Relaxed structures: P63/mmc Ru(0001) on Fm-3m Co(111)

7 cells of Ru(0001) on 9 of Co(111), with [41-50] along [10-1]; the film is strained by +4.0% and +4.0% in the plane and −1.9% along its normal. The learned potential PET-MAD placed the film on the substrate, for up to three pairs of terminations. DFT then relaxed up to 6 Å on each side of the interface, with the rest of the substrate held and the rest of the film rigid, and the same atoms of each slab alone.

The interface (Co54Ru42), relaxed in r2SCAN+rVV10:
96
Lattice="7.4294 0 0 -3.7147 6.4341 0 0 0 35.84" pbc="T T F"
Co 1.238 0.715 6.622
Co 3.715 0.715 6.622
Co 6.191 0.715 6.622
Co 0 2.86 6.622
Co 2.477 2.86 6.622
Co 4.953 2.86 6.622
Co -1.238 5.004 6.622
Co 1.238 5.004 6.622
Co 3.715 5.004 6.622
Co 0 1.43 8.644
Co 2.477 1.43 8.644
Co 4.953 1.43 8.644
Co -1.238 3.575 8.644
Co 1.238 3.575 8.644
Co 3.715 3.575 8.644
Co -2.477 5.719 8.644
Co 0 5.719 8.644
Co 2.476 5.719 8.644
Co 0 0 10.666
Co 2.477 0 10.666
Co 4.953 0 10.666
Co -1.238 2.145 10.666
Co 1.238 2.145 10.666
Co 3.715 2.145 10.666
Co -2.477 4.289 10.666
Co 0 4.289 10.666
Co 2.476 4.289 10.666
Co 1.236 0.721 12.68
Co 3.712 0.711 12.694
Co 6.192 0.721 12.694
Co 0.006 2.86 12.682
Co 2.472 2.853 12.681
Co 4.952 2.857 12.676
Co -1.233 5.004 12.674
Co 1.246 5.001 12.693
Co 3.713 5.006 12.674
Co 2.465 1.417 14.733
Co 4.921 1.43 14.72
Co -0.001 1.45 14.735
Co -1.233 3.559 14.672
Co 1.253 3.567 14.739
Co 3.692 3.573 14.668
Co -2.464 5.732 14.663
Co 0.022 5.687 14.714
Co 2.497 5.748 14.715
Co 4.936 4.288 16.545
Co 0.114 0.024 16.73
Co 4.957 0.003 16.718
Co 6.114 2.107 16.733
Co 3.653 2.218 16.745
Co -0.045 4.189 16.744
Co 2.474 4.382 16.728
Co -1.162 6.371 16.714
Co 1.248 2.151 16.781
Ru 1.801 0.65 18.915
Ru 4.506 1.462 18.916
Ru -0.251 2.459 18.917
Ru 2.353 3.315 18.919
Ru -2.4 4.281 18.896
Ru 0.301 5.268 18.911
Ru 2.813 6.149 18.915
Ru 3.969 3.06 20.936
Ru -0.818 3.995 20.936
Ru -2.952 5.811 20.929
Ru 3.412 0.309 20.957
Ru 6.09 1.232 20.961
Ru 1.301 2.143 20.984
Ru 1.836 4.886 20.958
Ru 1.827 0.604 23.023
Ru 4.489 1.536 23.019
Ru -0.292 2.462 23.025
Ru 2.376 3.369 23.025
Ru -2.41 4.292 23.018
Ru 0.239 5.211 23.02
Ru 2.899 6.123 23.019
Ru 3.429 0.305 25.115
Ru 6.082 1.224 25.115
Ru 1.306 2.143 25.115
Ru 3.96 3.062 25.115
Ru -0.816 3.981 25.115
Ru 1.837 4.901 25.115
Ru -2.939 5.82 25.115
Ru 1.835 0.611 27.224
Ru 4.489 1.53 27.224
Ru -0.288 2.45 27.224
Ru 2.366 3.369 27.224
Ru -2.41 4.288 27.224
Ru 0.243 5.207 27.224
Ru 2.897 6.126 27.224
Ru 3.428 0.306 29.226
Ru 6.081 1.225 29.226
Ru 1.305 2.144 29.226
Ru 3.958 3.063 29.226
Ru -0.817 3.983 29.226
Ru 1.836 4.902 29.226
Ru -2.94 5.821 29.226

The strained slab of P63/mmc Ru(0001) alone (Ru42), relaxed in r2SCAN+rVV10:
42
Lattice="7.4294 0 0 -3.7147 6.4341 0 0 0 24" pbc="T T F"
Ru 1.831 0.617 6.875
Ru 4.485 1.536 6.875
Ru -0.291 2.455 6.875
Ru 2.362 3.374 6.875
Ru -2.414 4.293 6.875
Ru 0.239 5.212 6.875
Ru 2.893 6.131 6.875
Ru 3.423 0.307 8.856
Ru 6.077 1.226 8.856
Ru 1.301 2.146 8.856
Ru 3.954 3.065 8.856
Ru -0.822 3.984 8.856
Ru 1.831 4.903 8.856
Ru -2.945 5.822 8.856
Ru 1.833 0.617 10.942
Ru 4.487 1.536 10.942
Ru -0.289 2.455 10.942
Ru 2.364 3.374 10.942
Ru -2.412 4.293 10.942
Ru 0.241 5.213 10.942
Ru 2.894 6.132 10.942
Ru 3.427 0.306 13.035
Ru 6.08 1.225 13.035
Ru 1.304 2.144 13.035
Ru 3.957 3.064 13.035
Ru -0.819 3.983 13.035
Ru 1.835 4.902 13.035
Ru -2.941 5.821 13.035
Ru 1.833 0.613 15.144
Ru 4.486 1.532 15.144
Ru -0.29 2.451 15.144
Ru 2.364 3.37 15.144
Ru -2.412 4.289 15.144
Ru 0.241 5.208 15.144
Ru 2.894 6.128 15.144
Ru 3.426 0.307 17.146
Ru 6.079 1.227 17.146
Ru 1.303 2.146 17.146
Ru 3.956 3.065 17.146
Ru -0.82 3.984 17.146
Ru 1.834 4.903 17.146
Ru -2.942 5.822 17.146
